Relaxed structures from a DFT study of Ru at the coincidence interface of Cu(111) with two sheets of graphene

They can include metastable forms and reference structures, such as a clean host or a free molecule. Learned potentials proposed many of the starting structures, and made any amorphous part.

A slab (C52Cu84), relaxed in r2SCAN+rVV10 with the first 38 atoms held:
136
Lattice="7.5521 4.3602 0 -7.5521 4.3602 0 0 0 31.86" pbc="T T F"
C -0.976 0.972 9.832
C 1.734 1.643 9.83
C 3.09 1.979 9.83
C -0.589 2.314 9.825
C 0.766 2.649 9.824
C -2.912 2.985 9.829
C -1.557 3.321 9.824
C 3.477 3.32 9.829
C -5.236 3.655 9.83
C 4.833 3.656 9.832
C -3.881 3.991 9.83
C 1.154 3.991 9.818
C 2.509 4.326 9.824
C -6.204 4.662 9.83
C -1.17 4.662 9.818
C 0.186 4.997 9.815
C 5.22 4.997 9.832
C -3.493 5.333 9.83
C -2.138 5.668 9.824
C 2.897 5.668 9.825
C 4.252 6.003 9.832
C 0.573 6.339 9.818
C 1.929 6.674 9.824
C -1.75 7.01 9.825
C -0.395 7.345 9.824
C -0.008 8.686 9.829
Cu -1.072 1.363 13.087
Cu 1.446 1.365 13.088
Cu -4.851 3.544 13.088
Cu -2.331 3.541 13.09
Cu 0.188 3.544 13.093
Cu 2.705 3.545 13.09
Cu 5.219 3.543 13.087
Cu -3.59 5.722 13.088
Cu -1.074 5.722 13.093
Cu 1.443 5.726 13.093
Cu 3.962 5.725 13.087
Cu 0.183 7.905 13.09
C 0.319 1.216 6.465
C 1.675 1.551 6.465
C -2.005 1.886 6.466
C -0.649 2.222 6.465
C -4.329 2.557 6.465
C -2.973 2.893 6.466
C 2.062 2.892 6.465
C 3.417 3.228 6.465
C -5.297 3.564 6.465
C -0.262 3.563 6.464
C 1.093 3.899 6.464
C 6.128 3.899 6.465
C -2.586 4.234 6.465
C -1.23 4.57 6.464
C 3.805 4.569 6.466
C -4.909 4.905 6.466
C 5.16 4.905 6.466
C -3.554 5.241 6.465
C 1.481 5.24 6.464
C 2.836 5.576 6.465
C -0.843 5.911 6.464
C 0.513 6.247 6.464
C -3.167 6.582 6.465
C -1.811 6.918 6.465
C 0.9 7.588 6.465
C -0.068 8.595 6.465
Cu 0.185 0.637 15.126
Cu -3.592 2.816 15.126
Cu -1.074 2.816 15.127
Cu 1.445 2.817 15.127
Cu 3.962 2.816 15.126
Cu -4.849 4.997 15.126
Cu -2.333 4.996 15.127
Cu 0.185 4.997 15.129
Cu 2.703 4.997 15.127
Cu 5.22 4.997 15.124
Cu -1.074 7.177 15.127
Cu 1.443 7.178 15.127
Cu -2.327 2.093 17.176
Cu 0.191 2.093 17.177
Cu 2.708 2.093 17.177
Cu -6.103 4.274 17.177
Cu -3.586 4.273 17.177
Cu -1.068 4.273 17.178
Cu 1.45 4.273 17.178
Cu 3.967 4.273 17.176
Cu 6.484 4.274 17.176
Cu -2.327 6.453 17.177
Cu 0.19 6.453 17.178
Cu 2.708 6.453 17.177
Cu -1.069 1.366 19.234
Cu 1.449 1.366 19.234
Cu -4.845 3.546 19.234
Cu -2.327 3.546 19.234
Cu 0.19 3.546 19.234
Cu 2.708 3.546 19.234
Cu 5.225 3.546 19.234
Cu -3.586 5.726 19.234
Cu -1.069 5.726 19.234
Cu 1.449 5.726 19.234
Cu 3.966 5.726 19.234
Cu 0.19 7.906 19.234
Cu 0.19 0.639 21.291
Cu -3.586 2.819 21.291
Cu -1.068 2.819 21.291
Cu 1.449 2.819 21.291
Cu 3.966 2.819 21.291
Cu -4.845 4.999 21.291
Cu -2.327 4.999 21.291
Cu 0.19 4.999 21.291
Cu 2.708 4.999 21.291
Cu 5.225 4.999 21.291
Cu -1.068 7.179 21.291
Cu 1.449 7.179 21.291
Cu -2.322 2.095 23.342
Cu 0.195 2.095 23.342
Cu 2.713 2.095 23.343
Cu -6.098 4.275 23.342
Cu -3.581 4.275 23.342
Cu -1.064 4.275 23.343
Cu 1.454 4.275 23.343
Cu 3.971 4.275 23.342
Cu 6.489 4.275 23.342
Cu -2.322 6.455 23.342
Cu 0.195 6.455 23.343
Cu 2.713 6.455 23.342
Cu -1.064 1.368 25.381
Cu 1.453 1.368 25.381
Cu -4.84 3.548 25.381
Cu -2.323 3.548 25.381
Cu 0.194 3.548 25.381
Cu 2.712 3.548 25.381
Cu 5.229 3.548 25.381
Cu -3.582 5.728 25.381
Cu -1.064 5.728 25.381
Cu 1.453 5.728 25.381
Cu 3.97 5.728 25.381
Cu 0.194 7.908 25.381
